Relaxed structures: P63/mmc Li3P(0001) on Fm-3m LaP(100)

6 cells of Li3P(0001) on 5 of LaP(100), with [11-20] along [011]; the film is strained by +1.3% and −2.5% in the plane and +0.2% along its normal. The learned potential PET-MAD placed the film on the substrate, for up to three pairs of terminations. DFT then relaxed up to 6 Å on each side of the interface, with the rest of the substrate held and the rest of the film rigid, and the same atoms of each slab alone.

The interface (40 La, 108 Li and 76 P atoms), relaxed in r2SCAN+rVV10:
224
Lattice="4.2778 0 0 0 21.389 0 0 0 57.6" pbc="T T F"
P 4.277 0.009 6.608
P 4.277 4.287 6.608
P 4.277 8.565 6.608
P 4.277 12.843 6.608
P 4.277 17.12 6.608
La 2.141 2.151 6.659
La 2.141 6.429 6.659
La 2.141 10.707 6.659
La 2.141 14.984 6.659
La 2.141 19.262 6.659
La 0.003 0.008 9.603
P 2.133 2.144 9.571
La 0.003 4.286 9.603
P 2.133 6.421 9.571
La 0.003 8.564 9.603
P 2.133 10.699 9.571
La 0.003 12.842 9.603
P 2.133 14.977 9.571
La 0.003 17.119 9.603
P 2.133 19.255 9.571
P 0 0 12.583
La 2.139 2.139 12.583
P 0 4.278 12.583
La 2.139 6.417 12.583
P 0 8.556 12.583
La 2.139 10.694 12.583
P 0 12.833 12.583
La 2.139 14.972 12.583
P 0 17.111 12.583
La 2.139 19.25 12.583
La 0 0 15.608
P 2.139 2.139 15.608
La 0 4.278 15.608
P 2.139 6.417 15.608
La 0 8.556 15.608
P 2.139 10.694 15.608
La 0 12.833 15.608
P 2.139 14.972 15.608
La 0 17.111 15.608
P 2.139 19.25 15.608
P 0 0 18.633
La 2.139 2.139 18.633
P 0 4.278 18.633
La 2.139 6.417 18.633
P 0 8.556 18.633
La 2.139 10.694 18.633
P 0 12.833 18.633
La 2.139 14.972 18.633
P 0 17.111 18.633
La 2.139 19.25 18.633
La 0 0 21.658
P 2.139 2.139 21.658
La 0 4.278 21.658
P 2.139 6.417 21.658
La 0 8.556 21.658
P 2.139 10.694 21.658
La 0 12.833 21.658
P 2.139 14.972 21.658
La 0 17.111 21.658
P 2.139 19.25 21.658
La 2.141 2.121 24.633
La 2.133 19.253 24.637
P 4.273 4.26 24.667
La 2.128 6.387 24.659
P 4.269 8.557 24.722
La 2.136 10.699 24.713
P 0.007 12.83 24.727
La 2.139 14.993 24.657
P 4.266 17.112 24.663
P 0.006 21.378 24.654
P 2.096 2.087 27.539
La 4.254 4.185 27.647
P 2.204 6.328 27.58
P 2.144 15.032 27.592
P 2.155 19.276 27.557
La 0.077 21.382 27.643
La 4.213 8.469 27.659
La 0.114 12.921 27.696
La 4.156 17.183 27.663
P 2.061 10.675 27.763
Li 1.417 2.068 29.905
Li 2.916 5.933 29.943
Li 1.534 15.732 29.874
Li 2.926 19.597 29.878
Li 2.505 11.919 29.96
Li 1.386 9.449 30.174
P 3.349 3.265 31.046
Li 3.398 14.815 30.973
P 3.306 17.27 30.974
Li 1.08 18.479 30.955
P 1.055 20.98 31.006
Li 3.261 0.796 31.079
Li 1.147 4.443 31.169
P 0.985 6.851 31.182
P 1.181 13.671 31.175
Li 3.181 7.947 31.44
P 3.321 10.253 31.447
Li 1.096 11.405 31.901
Li 1.161 16.098 32.307
Li 3.282 19.732 32.319
Li 1.082 1.965 32.353
Li 3.314 5.505 32.396
Li 3.287 12.672 32.371
Li 1.035 8.985 32.562
Li 3.264 3.14 33.633
Li 3.293 17.32 33.595
Li 1.112 20.937 33.607
Li 1.109 6.658 33.701
Li 1.139 13.791 33.691
Li 3.243 10.25 33.814
Li 3.26 0.712 34.864
P 1.123 1.888 34.885
Li 1.118 4.274 34.91
P 3.253 5.452 34.918
Li 3.257 7.842 34.943
P 3.258 12.584 34.943
Li 3.268 14.97 34.898
P 1.131 16.139 34.881
Li 1.13 18.529 34.852
P 3.265 19.705 34.865
P 1.12 9.02 35.004
Li 1.116 11.412 35.032
Li 3.261 3.105 36.174
Li 1.122 6.67 36.174
Li 3.261 10.235 36.174
Li 1.122 13.8 36.174
Li 3.261 17.365 36.174
Li 1.122 20.93 36.174
Li 1.122 1.923 37.441
Li 3.26 5.488 37.441
Li 1.122 9.053 37.441
Li 3.26 12.618 37.441
Li 1.122 16.183 37.441
Li 3.26 19.748 37.441
Li 3.26 0.741 38.694
P 3.261 3.133 38.694
Li 1.121 4.305 38.694
P 1.122 6.698 38.694
Li 3.26 7.87 38.694
P 3.261 10.263 38.694
Li 1.121 11.435 38.694
P 1.122 13.828 38.694
Li 3.26 15 38.694
P 3.261 17.393 38.694
Li 1.121 18.565 38.694
P 1.122 20.958 38.694
Li 1.122 1.924 39.946
Li 3.261 5.489 39.946
Li 1.122 9.053 39.946
Li 3.261 12.618 39.946
Li 1.122 16.183 39.946
Li 3.261 19.748 39.946
Li 3.261 3.106 41.215
Li 1.122 6.671 41.215
Li 3.261 10.235 41.215
Li 1.122 13.8 41.215
Li 3.261 17.365 41.215
Li 1.122 20.93 41.215
Li 3.261 0.724 42.467
P 1.122 1.896 42.467
Li 1.122 4.289 42.467
P 3.261 5.461 42.467
Li 3.261 7.854 42.467
P 1.122 9.026 42.467
Li 1.122 11.419 42.467
P 3.261 12.591 42.467
Li 3.261 14.983 42.467
P 1.122 16.155 42.467
Li 1.122 18.548 42.467
P 3.261 19.72 42.467
Li 3.261 3.105 43.72
Li 1.122 6.67 43.72
Li 3.261 10.235 43.72
Li 1.122 13.8 43.72
Li 3.261 17.365 43.72
Li 1.122 20.93 43.72
Li 1.122 1.923 44.987
Li 3.26 5.488 44.987
Li 1.122 9.053 44.987
Li 3.26 12.618 44.987
Li 1.122 16.183 44.987
Li 3.26 19.748 44.987
Li 3.26 0.741 46.24
P 3.261 3.133 46.24
Li 1.121 4.305 46.24
P 1.122 6.698 46.24
Li 3.26 7.87 46.24
P 3.261 10.263 46.24
Li 1.121 11.435 46.24
P 1.122 13.828 46.24
Li 3.26 15 46.24
P 3.261 17.393 46.24
Li 1.121 18.565 46.24
P 1.122 20.958 46.24
Li 1.12 1.916 47.478
Li 3.259 5.481 47.478
Li 1.12 9.045 47.478
Li 3.259 12.61 47.478
Li 1.12 16.175 47.478
Li 3.259 19.74 47.478
Li 3.261 3.099 48.718
Li 1.122 6.663 48.718
Li 3.261 10.228 48.718
Li 1.122 13.793 48.718
Li 3.261 17.358 48.718
Li 1.122 20.923 48.718
Li 3.262 0.704 49.891
Li 1.123 4.269 49.891
Li 3.262 7.833 49.891
Li 1.123 11.398 49.891
Li 3.262 14.963 49.891
Li 1.123 18.528 49.891
P 1.121 1.874 50.005
P 3.26 5.439 50.005
P 1.121 9.004 50.005
P 3.26 12.569 50.005
P 1.121 16.134 50.005
P 3.26 19.699 50.005
Li 3.261 3.096 51.142
Li 1.122 6.661 51.142
Li 3.261 10.226 51.142
Li 1.122 13.79 51.142
Li 3.261 17.355 51.142
Li 1.122 20.92 51.142

The strained slab of P63/mmc Li3P(0001) alone (108 Li and 36 P atoms), relaxed in r2SCAN+rVV10:
144
Lattice="4.2778 0 0 0 21.389 0 0 0 34.56" pbc="T T F"
Li 1.117 1.922 6.703
Li 3.255 5.485 6.702
Li 1.118 9.056 6.704
Li 3.259 12.613 6.703
Li 1.116 16.182 6.703
Li 3.255 19.745 6.702
P 3.255 3.142 7.825
P 1.117 6.707 7.824
P 3.256 10.272 7.826
P 1.117 13.836 7.826
P 3.255 17.401 7.825
P 1.116 20.966 7.825
Li 3.255 0.754 7.921
Li 1.116 4.319 7.922
Li 3.257 7.883 7.917
Li 1.117 11.448 7.931
Li 3.255 15.013 7.918
Li 1.116 18.578 7.923
Li 1.116 1.919 9.131
Li 3.254 5.486 9.13
Li 1.118 9.045 9.131
Li 3.254 12.618 9.131
Li 1.117 16.177 9.13
Li 3.254 19.745 9.13
Li 3.255 3.104 10.366
Li 1.115 6.667 10.366
Li 3.257 10.234 10.366
Li 1.115 13.798 10.367
Li 3.256 17.363 10.366
Li 1.115 20.928 10.366
Li 3.254 0.709 11.622
P 1.115 1.884 11.623
Li 1.116 4.274 11.623
P 3.255 5.448 11.623
Li 3.254 7.839 11.623
P 1.116 9.013 11.624
Li 1.116 11.403 11.624
P 3.255 12.578 11.623
Li 3.254 14.968 11.622
P 1.115 16.143 11.623
Li 1.116 18.533 11.622
P 3.255 19.708 11.623
Li 3.255 3.102 12.861
Li 1.116 6.667 12.861
Li 3.255 10.231 12.861
Li 1.116 13.796 12.861
Li 3.255 17.361 12.861
Li 1.116 20.926 12.861
Li 1.116 1.92 14.127
Li 3.255 5.484 14.127
Li 1.116 9.049 14.127
Li 3.255 12.614 14.127
Li 1.116 16.179 14.127
Li 3.255 19.744 14.127
Li 3.254 0.737 15.38
P 3.255 3.13 15.381
Li 1.115 4.301 15.38
P 1.116 6.694 15.381
Li 3.254 7.866 15.38
P 3.255 10.259 15.381
Li 1.115 11.431 15.38
P 1.116 13.824 15.381
Li 3.254 14.996 15.38
P 3.255 17.389 15.381
Li 1.115 18.561 15.38
P 1.116 20.954 15.381
Li 1.116 1.92 16.633
Li 3.255 5.485 16.633
Li 1.116 9.05 16.633
Li 3.255 12.614 16.633
Li 1.116 16.179 16.633
Li 3.255 19.744 16.633
Li 3.255 3.102 17.902
Li 1.116 6.667 17.902
Li 3.255 10.232 17.902
Li 1.116 13.797 17.902
Li 3.255 17.361 17.902
Li 1.116 20.926 17.902
Li 3.255 0.72 19.154
P 1.116 1.892 19.154
Li 1.116 4.285 19.154
P 3.255 5.457 19.154
Li 3.255 7.85 19.154
P 1.116 9.022 19.154
Li 1.116 11.415 19.154
P 3.255 12.587 19.154
Li 3.255 14.98 19.154
P 1.116 16.152 19.154
Li 1.116 18.544 19.154
P 3.255 19.716 19.154
Li 3.255 3.102 20.407
Li 1.116 6.667 20.407
Li 3.255 10.231 20.407
Li 1.116 13.796 20.407
Li 3.255 17.361 20.407
Li 1.116 20.926 20.407
Li 1.116 1.92 21.674
Li 3.255 5.484 21.674
Li 1.116 9.049 21.674
Li 3.255 12.614 21.674
Li 1.116 16.179 21.674
Li 3.255 19.744 21.674
Li 3.254 0.737 22.927
P 3.255 3.13 22.927
Li 1.115 4.301 22.927
P 1.116 6.694 22.927
Li 3.254 7.866 22.927
P 3.255 10.259 22.927
Li 1.115 11.431 22.927
P 1.116 13.824 22.927
Li 3.254 14.996 22.927
P 3.255 17.389 22.927
Li 1.115 18.561 22.927
P 1.116 20.954 22.927
Li 1.114 1.912 24.165
Li 3.253 5.477 24.165
Li 1.114 9.042 24.165
Li 3.253 12.606 24.165
Li 1.114 16.171 24.165
Li 3.253 19.736 24.165
Li 3.255 3.095 25.405
Li 1.116 6.66 25.405
Li 3.255 10.225 25.405
Li 1.116 13.789 25.405
Li 3.255 17.354 25.405
Li 1.116 20.919 25.405
Li 3.256 0.7 26.578
Li 1.117 4.265 26.578
Li 3.256 7.83 26.578
Li 1.117 11.394 26.578
Li 3.256 14.959 26.578
Li 1.117 18.524 26.578
P 1.115 1.871 26.692
P 3.254 5.436 26.692
P 1.115 9 26.692
P 3.254 12.565 26.692
P 1.115 16.13 26.692
P 3.254 19.695 26.692
Li 3.255 3.092 27.829
Li 1.116 6.657 27.829
Li 3.255 10.222 27.829
Li 1.116 13.787 27.829
Li 3.255 17.351 27.829
Li 1.116 20.916 27.829
